Relaxed structures from a DFT study of an adlayer of atomic F on Ir(111)

They can include metastable forms and reference structures, such as a clean host or a free molecule. Learned potentials proposed many of the starting structures, and made any amorphous part.

A slab (F22Ir96), relaxed in rev-vdW-DF2 with the first 64 atoms held:
118
Lattice="10.9144 0 0 -5.4572 9.4522 0 0 0 27.5" pbc="T T F"
Ir 1.364 0.788 6
Ir 4.093 0.788 6
Ir 6.822 0.788 6
Ir 9.55 0.788 6
Ir 0 3.151 6
Ir 2.729 3.151 6
Ir 5.457 3.151 6
Ir 8.186 3.151 6
Ir -1.364 5.514 6
Ir 1.364 5.514 6
Ir 4.093 5.514 6
Ir 6.822 5.514 6
Ir -2.729 7.877 6
Ir 0 7.877 6
Ir 2.729 7.877 6
Ir 5.457 7.877 6
Ir 0 0 8.228
Ir 2.729 0 8.228
Ir 5.457 0 8.228
Ir 8.186 0 8.228
Ir -1.364 2.363 8.228
Ir 1.364 2.363 8.228
Ir 4.093 2.363 8.228
Ir 6.822 2.363 8.228
Ir -2.729 4.726 8.228
Ir 0 4.726 8.228
Ir 2.729 4.726 8.228
Ir 5.457 4.726 8.228
Ir -4.093 7.089 8.228
Ir -1.364 7.089 8.228
Ir 1.364 7.089 8.228
Ir 4.093 7.089 8.228
Ir 0 1.575 10.456
Ir 2.729 1.575 10.456
Ir 5.457 1.575 10.456
Ir 8.186 1.575 10.456
Ir -1.364 3.938 10.456
Ir 1.364 3.938 10.456
Ir 4.093 3.938 10.456
Ir 6.822 3.938 10.456
Ir -2.729 6.301 10.456
Ir 0 6.301 10.456
Ir 2.729 6.301 10.456
Ir 5.457 6.301 10.456
Ir -4.093 8.665 10.456
Ir -1.364 8.665 10.456
Ir 1.364 8.665 10.456
Ir 4.093 8.665 10.456
Ir 1.364 0.788 12.684
Ir 4.093 0.788 12.684
Ir 6.822 0.788 12.684
Ir 9.55 0.788 12.684
Ir 0 3.151 12.684
Ir 2.729 3.151 12.684
Ir 5.457 3.151 12.684
Ir 8.186 3.151 12.684
Ir -1.364 5.514 12.684
Ir 1.364 5.514 12.684
Ir 4.093 5.514 12.684
Ir 6.822 5.514 12.684
Ir -2.729 7.877 12.684
Ir 0 7.877 12.684
Ir 2.729 7.877 12.684
Ir 5.457 7.877 12.684
Ir 8.177 0.007 14.904
Ir -1.361 2.361 14.948
Ir 1.37 2.373 14.934
Ir 4.1 2.356 14.927
Ir 6.804 2.352 14.926
Ir 2.719 4.721 14.928
Ir 5.469 4.699 14.931
Ir -4.079 7.086 14.942
Ir 1.36 7.079 14.936
Ir 4.102 7.089 14.908
Ir -5.448 9.45 14.913
Ir 0.004 9.449 14.931
Ir 2.762 0.008 14.952
Ir -2.714 4.73 14.977
Ir -0.025 4.732 14.978
Ir -1.36 7.075 14.983
Ir 8.125 1.527 17.026
Ir 6.786 3.892 17.049
Ir 1.416 8.684 17.036
Ir 0.048 1.533 17.063
Ir 2.726 1.634 17.103
Ir 1.361 3.95 17.091
Ir 4.088 3.958 17.077
Ir 2.783 6.303 17.056
Ir 5.431 6.282 17.062
Ir -1.335 8.638 17.121
Ir -4.115 8.684 17.067
Ir 4.089 8.674 17.062
Ir -1.391 3.773 17.153
Ir -2.833 6.374 17.153
Ir 0.142 6.37 17.154
F 4.729 1.172 17.717
F -1.314 5.476 18.42
F 7.927 1.497 18.898
F 6.753 3.774 18.93
F 2.878 6.283 18.949
F 1.313 8.874 18.908
F 0.061 1.459 18.952
F 2.617 1.611 18.989
F -1.429 3.313 19.002
F 1.331 3.977 18.989
F 5.342 6.266 18.953
F -3.211 6.533 19.015
F 0.528 6.611 19.007
F -1.382 8.518 19.008
F 4.072 8.68 18.955
F -4.143 8.754 18.952
F 4.097 3.861 19.151
F 5.194 2.109 20.877
F 5.85 4.667 21.145
F 2.654 2.763 21.238
Ir 4.262 3.697 21.17
F 3.318 5.287 21.395
F 4.426 3.511 23.01

A slab (F22Ir96), relaxed in rev-vdW-DF2 with the first 64 atoms held:
118
Lattice="10.9144 0 0 -5.4572 9.4522 0 0 0 27.5" pbc="T T F"
Ir 1.364 0.788 6
Ir 4.093 0.788 6
Ir 6.822 0.788 6
Ir 9.55 0.788 6
Ir 0 3.151 6
Ir 2.729 3.151 6
Ir 5.457 3.151 6
Ir 8.186 3.151 6
Ir -1.364 5.514 6
Ir 1.364 5.514 6
Ir 4.093 5.514 6
Ir 6.822 5.514 6
Ir -2.729 7.877 6
Ir 0 7.877 6
Ir 2.729 7.877 6
Ir 5.457 7.877 6
Ir 0 0 8.228
Ir 2.729 0 8.228
Ir 5.457 0 8.228
Ir 8.186 0 8.228
Ir -1.364 2.363 8.228
Ir 1.364 2.363 8.228
Ir 4.093 2.363 8.228
Ir 6.822 2.363 8.228
Ir -2.729 4.726 8.228
Ir 0 4.726 8.228
Ir 2.729 4.726 8.228
Ir 5.457 4.726 8.228
Ir -4.093 7.089 8.228
Ir -1.364 7.089 8.228
Ir 1.364 7.089 8.228
Ir 4.093 7.089 8.228
Ir 0 1.575 10.456
Ir 2.729 1.575 10.456
Ir 5.457 1.575 10.456
Ir 8.186 1.575 10.456
Ir -1.364 3.938 10.456
Ir 1.364 3.938 10.456
Ir 4.093 3.938 10.456
Ir 6.822 3.938 10.456
Ir -2.729 6.301 10.456
Ir 0 6.301 10.456
Ir 2.729 6.301 10.456
Ir 5.457 6.301 10.456
Ir -4.093 8.665 10.456
Ir -1.364 8.665 10.456
Ir 1.364 8.665 10.456
Ir 4.093 8.665 10.456
Ir 1.364 0.788 12.684
Ir 4.093 0.788 12.684
Ir 6.822 0.788 12.684
Ir 9.55 0.788 12.684
Ir 0 3.151 12.684
Ir 2.729 3.151 12.684
Ir 5.457 3.151 12.684
Ir 8.186 3.151 12.684
Ir -1.364 5.514 12.684
Ir 1.364 5.514 12.684
Ir 4.093 5.514 12.684
Ir 6.822 5.514 12.684
Ir -2.729 7.877 12.684
Ir 0 7.877 12.684
Ir 2.729 7.877 12.684
Ir 5.457 7.877 12.684
Ir 5.464 4.704 14.841
Ir 4.12 7.082 14.843
Ir 0.043 0.008 14.922
Ir 4.074 2.373 14.888
Ir 2.691 4.743 14.871
Ir 8.18 4.698 14.924
Ir -4.052 7.075 14.885
Ir 1.338 7.092 14.947
Ir 2.747 9.421 14.924
Ir 2.732 0.033 14.992
Ir 6.821 2.289 14.953
Ir 1.308 2.4 14.958
Ir 9.541 2.36 14.971
Ir -0.048 4.748 15.047
Ir -1.356 7.105 15.074
Ir 0.002 9.436 15.057
Ir 6.725 3.894 16.999
Ir 4.104 4.038 16.991
Ir 5.465 6.239 16.982
Ir 2.856 6.319 16.996
Ir 4.222 8.561 17.008
Ir 2.736 1.83 17.08
Ir 1.505 4.119 17.129
Ir -4.046 8.39 17.098
Ir -0.124 1.411 17.238
Ir 8.308 1.465 17.15
Ir 5.221 1.752 17.164
Ir -1.58 3.856 17.212
Ir -2.86 6.099 17.162
Ir 1.615 8.593 17.171
Ir 0.269 6.374 17.286
Ir -1.515 8.919 17.278
F 1.553 0.639 18.222
F 6.704 1.363 18.369
F 0.288 3.062 18.395
F -1.582 7.211 18.401
F 0.069 8.871 18.51
F -0.714 5.124 18.555
F 2.667 2.311 18.946
F 6.548 3.777 18.885
F 4.171 4.179 18.875
F 5.421 6.156 18.871
F 3.078 6.383 18.873
F 4.408 8.396 18.883
F 8.604 1.239 19.045
F 4.827 1.929 19.043
F 8.863 3.483 19.036
F 1.824 4.478 18.983
F -3.153 5.758 19.015
F -4.079 8.006 18.974
F 2.153 8.562 19
F 0.725 6.667 19.119
F -2.003 9.359 19.103
F -0.25 1.086 19.157

A slab (F22Ir96), relaxed in rev-vdW-DF2 with the first 64 atoms held:
118
Lattice="10.9144 0 0 -5.4572 9.4522 0 0 0 27.5" pbc="T T F"
Ir 1.364 0.788 6
Ir 4.093 0.788 6
Ir 6.822 0.788 6
Ir 9.55 0.788 6
Ir 0 3.151 6
Ir 2.729 3.151 6
Ir 5.457 3.151 6
Ir 8.186 3.151 6
Ir -1.364 5.514 6
Ir 1.364 5.514 6
Ir 4.093 5.514 6
Ir 6.822 5.514 6
Ir -2.729 7.877 6
Ir 0 7.877 6
Ir 2.729 7.877 6
Ir 5.457 7.877 6
Ir 0 0 8.228
Ir 2.729 0 8.228
Ir 5.457 0 8.228
Ir 8.186 0 8.228
Ir -1.364 2.363 8.228
Ir 1.364 2.363 8.228
Ir 4.093 2.363 8.228
Ir 6.822 2.363 8.228
Ir -2.729 4.726 8.228
Ir 0 4.726 8.228
Ir 2.729 4.726 8.228
Ir 5.457 4.726 8.228
Ir -4.093 7.089 8.228
Ir -1.364 7.089 8.228
Ir 1.364 7.089 8.228
Ir 4.093 7.089 8.228
Ir 0 1.575 10.456
Ir 2.729 1.575 10.456
Ir 5.457 1.575 10.456
Ir 8.186 1.575 10.456
Ir -1.364 3.938 10.456
Ir 1.364 3.938 10.456
Ir 4.093 3.938 10.456
Ir 6.822 3.938 10.456
Ir -2.729 6.301 10.456
Ir 0 6.301 10.456
Ir 2.729 6.301 10.456
Ir 5.457 6.301 10.456
Ir -4.093 8.665 10.456
Ir -1.364 8.665 10.456
Ir 1.364 8.665 10.456
Ir 4.093 8.665 10.456
Ir 1.364 0.788 12.684
Ir 4.093 0.788 12.684
Ir 6.822 0.788 12.684
Ir 9.55 0.788 12.684
Ir 0 3.151 12.684
Ir 2.729 3.151 12.684
Ir 5.457 3.151 12.684
Ir 8.186 3.151 12.684
Ir -1.364 5.514 12.684
Ir 1.364 5.514 12.684
Ir 4.093 5.514 12.684
Ir 6.822 5.514 12.684
Ir -2.729 7.877 12.684
Ir 0 7.877 12.684
Ir 2.729 7.877 12.684
Ir 5.457 7.877 12.684
Ir 4.088 7.092 14.833
Ir -5.433 9.437 14.841
Ir 5.463 0.046 14.949
Ir 8.195 0.032 14.87
Ir 2.682 4.74 14.905
Ir 5.448 4.722 14.897
Ir -4.058 7.048 14.895
Ir 1.334 7.098 14.905
Ir -2.687 9.412 14.919
Ir -1.344 2.365 14.96
Ir 1.389 2.367 14.95
Ir 4.066 2.392 14.962
Ir 6.837 2.375 15.028
Ir -2.707 4.697 15.107
Ir 0.015 4.741 15.081
Ir -1.363 7.057 15.078
Ir 0.055 1.404 17.013
Ir 2.763 6.439 16.991
Ir 5.376 6.369 16.989
Ir -4.152 8.589 16.985
Ir 4.135 8.637 16.98
Ir 1.503 8.707 17.01
Ir 2.715 1.298 17.116
Ir 4.022 4.175 17.076
Ir 8.367 1.43 17.195
Ir 5.304 1.733 17.156
Ir 6.531 4.044 17.163
Ir -1.145 8.749 17.159
Ir -1.164 3.714 17.27
Ir -2.96 6.289 17.301
Ir 0.163 6.506 17.271
Ir 1.298 3.628 17.383
F 3.024 2.901 18.339
F 8.023 3.562 18.356
F -1.319 5.471 18.365
F 6.799 1.538 18.484
F 1.152 5.185 18.604
F -2.175 7.712 18.573
F 0.149 1.151 18.881
F 3.931 4.677 18.942
F 5.288 6.507 18.871
F 2.854 6.659 18.872
F -4.334 8.494 18.866
F 4.184 8.594 18.87
F 1.722 8.733 18.891
F 2.614 0.805 18.969
F 8.834 1.289 19.039
F 4.825 2.061 19.01
F 6.074 4.098 19.024
F -0.626 9.219 18.957
F -3.418 5.958 19.132
F 0.16 7.051 19.116
F -0.945 3.379 19.159
F 1.172 3.111 19.259

A slab (F22Ir96), relaxed in rev-vdW-DF2 with the first 64 atoms held:
118
Lattice="10.9144 0 0 -5.4572 9.4522 0 0 0 27.5" pbc="T T F"
Ir 1.364 0.788 6
Ir 4.093 0.788 6
Ir 6.822 0.788 6
Ir 9.55 0.788 6
Ir 0 3.151 6
Ir 2.729 3.151 6
Ir 5.457 3.151 6
Ir 8.186 3.151 6
Ir -1.364 5.514 6
Ir 1.364 5.514 6
Ir 4.093 5.514 6
Ir 6.822 5.514 6
Ir -2.729 7.877 6
Ir 0 7.877 6
Ir 2.729 7.877 6
Ir 5.457 7.877 6
Ir 0 0 8.228
Ir 2.729 0 8.228
Ir 5.457 0 8.228
Ir 8.186 0 8.228
Ir -1.364 2.363 8.228
Ir 1.364 2.363 8.228
Ir 4.093 2.363 8.228
Ir 6.822 2.363 8.228
Ir -2.729 4.726 8.228
Ir 0 4.726 8.228
Ir 2.729 4.726 8.228
Ir 5.457 4.726 8.228
Ir -4.093 7.089 8.228
Ir -1.364 7.089 8.228
Ir 1.364 7.089 8.228
Ir 4.093 7.089 8.228
Ir 0 1.575 10.456
Ir 2.729 1.575 10.456
Ir 5.457 1.575 10.456
Ir 8.186 1.575 10.456
Ir -1.364 3.938 10.456
Ir 1.364 3.938 10.456
Ir 4.093 3.938 10.456
Ir 6.822 3.938 10.456
Ir -2.729 6.301 10.456
Ir 0 6.301 10.456
Ir 2.729 6.301 10.456
Ir 5.457 6.301 10.456
Ir -4.093 8.665 10.456
Ir -1.364 8.665 10.456
Ir 1.364 8.665 10.456
Ir 4.093 8.665 10.456
Ir 1.364 0.788 12.684
Ir 4.093 0.788 12.684
Ir 6.822 0.788 12.684
Ir 9.55 0.788 12.684
Ir 0 3.151 12.684
Ir 2.729 3.151 12.684
Ir 5.457 3.151 12.684
Ir 8.186 3.151 12.684
Ir -1.364 5.514 12.684
Ir 1.364 5.514 12.684
Ir 4.093 5.514 12.684
Ir 6.822 5.514 12.684
Ir -2.729 7.877 12.684
Ir 0 7.877 12.684
Ir 2.729 7.877 12.684
Ir 5.457 7.877 12.684
Ir 4.1 7.084 14.842
Ir 0.071 0.015 14.906
Ir 8.221 0.017 14.868
Ir -1.309 2.37 14.948
Ir 2.701 4.74 14.869
Ir 5.447 4.659 14.905
Ir 6.833 7.047 14.87
Ir 1.321 7.13 14.905
Ir 2.772 0.016 15.042
Ir 5.433 0.022 15.04
Ir 4.093 2.321 15.038
Ir 6.822 2.329 15.01
Ir 1.394 2.372 15.015
Ir 8.177 4.67 14.951
Ir -0.034 4.763 14.95
Ir -1.379 7.108 15.012
Ir 8.345 1.491 17.028
Ir 1.364 4.115 17.027
Ir 3.997 4.074 17.024
Ir -2.867 6.205 17.031
Ir 5.393 6.279 16.99
Ir 2.761 6.371 16.991
Ir -4.152 8.502 17.025
Ir 4.15 8.605 16.985
Ir 1.546 8.68 17.025
Ir -1.355 3.924 17.087
Ir 0.116 1.395 17.186
Ir 6.631 3.923 17.174
Ir 0.106 6.483 17.18
Ir 5.842 1.499 17.535
Ir 2.61 1.938 17.524
Ir -1.602 8.374 17.519
F -0.394 2.934 18.579
F 8.222 3.607 18.582
F -0.966 5.264 18.566
F 2.837 0.296 18.671
F 4.308 2.119 18.678
F -0.303 9.386 18.68
F 8.645 1.299 18.889
F 3.819 4.332 18.894
F 1.385 4.463 18.89
F -3.181 6.04 18.891
F 5.283 6.307 18.875
F 2.842 6.453 18.876
F -4.286 8.213 18.894
F 4.184 8.495 18.87
F 1.861 8.707 18.895
F 0.203 0.85 19.008
F 6.116 4.123 18.998
F 0.534 6.822 19.006
F 6.451 1.755 19.321
F 2.085 2.334 19.311
F -1.691 7.717 19.304
F -1.367 3.901 20.58
